Relaxed surfaces of IrBiO4 (C2/c)

Miller indices refer to the conventional cell with roughly a = 11.8 Å, b = 4.8 Å, c = 5.5 Å, beta = 104.5°. A slab's termination, or an adsorbate's site, needn't be the most stable one. Unless it was free, the lattice is the bulk crystal's, which may come from another functional.

A (100) slab (8 Bi, 8 Ir and 32 O atoms), relaxed in r2SCAN with the first 20 atoms held:
48
Lattice="4.8448 0 0 0 10.7102 0 0 0 24.8242" pbc="T T F"
Bi 1.211 2.316 10.797
Bi 3.635 4.993 10.797
Bi 1.211 7.671 10.797
Bi 3.635 10.348 10.797
O 0.453 0.465 11.895
O 4.392 3.143 11.892
O 0.453 5.82 11.895
O 4.392 8.499 11.892
O 2.665 1.268 12.929
O 2.18 3.946 12.936
O 2.665 6.623 12.929
O 2.18 9.301 12.936
Ir 1.21 0.124 13.648
Ir 3.633 2.806 13.644
Ir 1.21 5.479 13.648
Ir 3.633 8.161 13.644
O 0.242 1.662 14.363
O 4.602 4.339 14.356
O 0.242 7.018 14.363
O 4.602 9.694 14.356
O 0.237 0.56 7.243
O 4.61 3.237 7.242
O 0.237 5.915 7.243
O 4.61 8.592 7.242
Ir 3.721 1.721 7.905
Ir 1.126 4.399 7.905
Ir 3.721 7.076 7.905
Ir 1.126 9.754 7.905
O 2.659 0.111 8.48
O 2.188 2.789 8.48
O 2.659 5.467 8.48
O 2.188 8.144 8.48
O 4.312 1.524 9.723
O 0.536 4.203 9.724
O 4.312 6.879 9.723
O 0.536 9.558 9.724
O 2.82 2.504 15.316
O 2.041 5.181 15.307
O 2.82 7.86 15.316
O 2.041 10.536 15.307
Bi 1.335 3.317 16.699
Bi 1.335 8.673 16.699
Bi 3.464 0.642 16.763
Bi 3.464 5.997 16.763
O 1.734 1.444 17.582
O 3.024 4.118 17.605
O 1.734 6.799 17.582
O 3.024 9.473 17.605

A (11-1) slab (12 Bi, 12 Ir and 48 O atoms), relaxed in r2SCAN:
72
Lattice="7.1901 0 0 -1.5177 11.5225 0 0 0 25.4252" pbc="T T F"
O 2.036 3.263 7.271
O 4.872 9.024 7.271
Bi 2.871 5.385 7.356
Bi 5.707 11.146 7.356
O 5.288 0.323 7.68
O 0.934 6.084 7.68
O 0.74 1.148 8.909
O 3.576 6.91 8.909
O 3.434 1.699 9.088
Ir 1.881 2.77 9.077
O -0.921 7.46 9.088
Ir 4.717 8.531 9.077
O 0.247 3.849 9.156
Ir -0.17 5.728 9.179
O 3.083 9.61 9.155
Ir 2.667 11.489 9.179
O 2.931 4.452 9.257
O 5.767 10.214 9.257
O 5.53 5.049 10.274
O 1.176 10.81 10.274
O 5.111 0.248 10.811
O 0.757 6.009 10.811
Bi 5.846 2.915 10.896
Bi 3.611 5.738 10.868
Bi 1.492 8.676 10.896
Bi -0.743 11.499 10.868
O 1.525 2.461 11.057
O 4.361 8.222 11.057
O 3.935 3.567 11.668
O -0.419 9.328 11.668
O 3.037 0.909 12.636
O 6.551 3.991 12.595
O 5.874 6.67 12.636
O 2.197 9.752 12.595
Ir 2.504 2.79 12.711
Ir 0.33 5.674 12.716
Ir 5.341 8.552 12.711
Ir 3.166 11.435 12.716
O 5.668 1.592 12.835
O 1.989 4.685 12.806
O 1.314 7.354 12.835
O 4.825 10.446 12.806
O 1.078 2.02 13.762
O 3.914 7.782 13.762
O 3.491 3.138 14.366
O -0.863 8.899 14.366
Bi 6.358 2.677 14.532
Bi 2.004 8.438 14.532
O -0.091 5.336 14.625
Bi 4.226 5.601 14.551
O 2.746 11.097 14.625
Bi -0.127 11.363 14.551
O 6.681 0.55 15.183
O 2.327 6.311 15.183
O 2.099 1.125 16.162
O 4.936 6.887 16.162
O 4.757 1.745 16.275
Ir 3.125 2.818 16.348
O 1.563 3.868 16.33
Ir 0.83 5.623 16.254
O 0.404 7.506 16.275
Ir 5.961 8.579 16.348
O 4.399 9.629 16.329
Ir 3.666 11.385 16.254
O 4.246 4.434 16.519
O -0.108 10.195 16.519
O -0.276 5.256 17.746
O 2.56 11.017 17.746
Bi 2.149 0.221 18.078
Bi 4.985 5.983 18.078
O 2.955 2.321 18.163
O 5.791 8.082 18.163

A (111) slab (16 Bi, 16 Ir and 64 O atoms), relaxed in r2SCAN:
96
Lattice="9.3876 0 0 1.1625 9.8636 0 0 0 26.6645" pbc="T T F"
O 3.284 2.248 7.319
O 8.56 7.18 7.319
O 1.017 3.899 7.445
O 6.292 8.831 7.445
O 7.611 0.048 7.96
O 3.499 4.98 7.959
O 6.235 4.391 8.203
O 2.123 9.322 8.203
O 8.156 2.51 8.386
O 4.043 7.442 8.386
Bi 5.901 2.213 8.536
Ir 2.506 3.393 8.477
Bi 1.788 7.145 8.536
Ir 7.781 8.324 8.477
Ir 9.224 0.893 8.663
Ir 5.112 5.824 8.663
Bi 8.801 4.501 8.818
Bi 4.688 9.433 8.818
O 1.465 1.861 9.29
O 6.74 6.793 9.29
O 4.03 2.971 9.635
O 9.305 7.903 9.635
O 1.541 4.729 9.824
O 6.816 9.661 9.824
O 8.659 0.802 10.465
O 4.547 5.734 10.465
O 6.384 2.697 10.551
O 2.271 7.629 10.551
O 8.921 3.635 11.015
O 4.808 8.567 11.015
O 4.127 1.182 11.636
O 9.402 6.113 11.636
Ir 7.876 2.103 11.726
Bi 4.533 3.282 11.724
Ir 3.764 7.035 11.726
Bi 9.808 8.214 11.724
Bi 1.868 0.885 11.757
O 2.289 3.003 11.85
Ir 1.156 4.561 11.771
Bi 7.143 5.817 11.757
O 7.564 7.935 11.85
Ir 6.431 9.493 11.771
O 6.865 0.561 12.405
O 2.753 5.493 12.405
O 9.416 1.574 12.828
O 5.303 6.506 12.828
O 7.043 3.302 13.016
O 2.93 8.233 13.016
O 0.631 4.344 13.644
O 5.906 9.276 13.644
O 2.373 1.137 13.832
O 7.647 6.069 13.832
O 4.924 2.15 14.25
O 10.199 7.081 14.25
O 5.389 4.639 14.818
O 1.277 9.571 14.818
Ir 3.911 0.608 14.939
Bi 0.533 1.826 14.895
Ir 6.519 3.078 14.893
Ir 9.186 5.54 14.939
Bi 5.808 6.758 14.895
Ir 2.407 8.009 14.893
O 7.66 1.528 15.015
Bi 3.145 4.353 14.951
O 3.548 6.459 15.015
Bi 8.42 9.285 14.951
O 8.138 4.01 15.649
O 4.025 8.941 15.649
O 5.405 0.015 16.112
O 1.292 4.947 16.112
O 3.139 1.909 16.199
O 8.414 6.841 16.199
O 6.137 2.908 16.837
O 2.024 7.839 16.837
O 3.651 4.677 17.024
O 8.927 9.609 17.024
O 0.94 0.85 17.393
O 6.215 5.782 17.393
Bi 8.274 3.153 17.848
Bi 4.161 8.085 17.848
Ir 2.562 1.825 18.008
Ir 7.837 6.757 18.008
Bi 5.89 0.526 18.127
Bi 1.777 5.458 18.127
Ir 5.186 4.265 18.177
Ir 10.461 9.196 18.177
O 3.636 0.206 18.268
O 8.911 5.138 18.268
O 1.459 3.269 18.475
O 6.734 8.201 18.475
O 4.193 2.654 18.702
O 9.468 7.585 18.702
O 6.673 3.74 19.213
O 2.561 8.672 19.213
O 8.46 0.418 19.349
O 4.347 5.35 19.349

A (110) slab (12 Bi, 12 Ir and 48 O atoms), relaxed in r2SCAN with the first 28 atoms held:
72
Lattice="7.1901 0 0 1.7467 9.2237 0 0 0 27.3928" pbc="T T F"
O 4.762 4.446 11.245
O 2.04 9.058 11.245
O 5.953 2.041 11.689
Bi 3.108 2.255 11.748
O 3.231 6.653 11.689
Bi 7.576 6.866 11.748
O 7.394 4.611 12.016
O 4.672 9.223 12.016
O 1.257 2.122 12.848
O 5.725 6.734 12.848
Ir 6.976 0.858 12.859
O 2.781 4.209 12.872
Ir 4.255 5.47 12.859
O 7.249 8.821 12.872
O 3.839 1.726 13.708
O 8.307 6.338 13.708
Bi 0.932 4.079 13.975
O 5.271 4.29 14.03
Bi 5.4 8.691 13.975
O 2.549 8.902 14.03
O 6.475 1.891 14.479
O 3.753 6.503 14.479
Ir 4.8 2.688 15.09
Ir 2.078 7.3 15.09
O 3.13 3.483 15.704
O 7.598 8.095 15.704
O 4.321 1.078 16.147
O 1.599 5.69 16.147
O 1.177 1.912 6.772
O 5.645 6.524 6.772
Bi 4.574 3.063 7.257
Bi 1.852 7.675 7.257
O 4.525 0.981 7.398
O 1.804 5.593 7.398
O 7.16 0.417 8.545
Ir 1.342 1.757 8.481
O 2.843 3.059 8.461
O 4.439 5.029 8.545
Ir 5.811 6.369 8.481
O 7.311 7.671 8.461
O 5.595 2.697 9.112
O 2.874 7.309 9.112
Bi 5.167 0.476 9.308
Bi 2.446 5.088 9.309
O 2.429 0.608 9.551
O 6.897 5.219 9.552
O 0.852 2.81 10.005
O 5.32 7.422 10.005
Ir 6.404 3.631 10.623
Ir 3.682 8.243 10.623
Bi 1.482 1.298 16.205
Bi 5.951 5.91 16.205
O 5.824 3.666 16.479
O 3.102 8.278 16.479
O 6.824 1.186 17.258
Ir 2.629 4.514 17.297
O 4.102 5.798 17.258
Ir 7.098 9.126 17.297
O 1.239 3.161 17.485
O 5.707 7.773 17.485
O 2.303 0.697 18.204
O 6.772 5.308 18.204
Bi 6.424 3.002 18.394
O 3.829 3.333 18.42
Bi 3.702 7.614 18.394
O 8.297 7.945 18.42
O 4.877 0.968 18.907
O 2.155 5.58 18.907
Ir 3.196 1.857 19.375
Ir 7.665 6.469 19.375
O 2.533 2.067 20.918
O 7.002 6.679 20.918
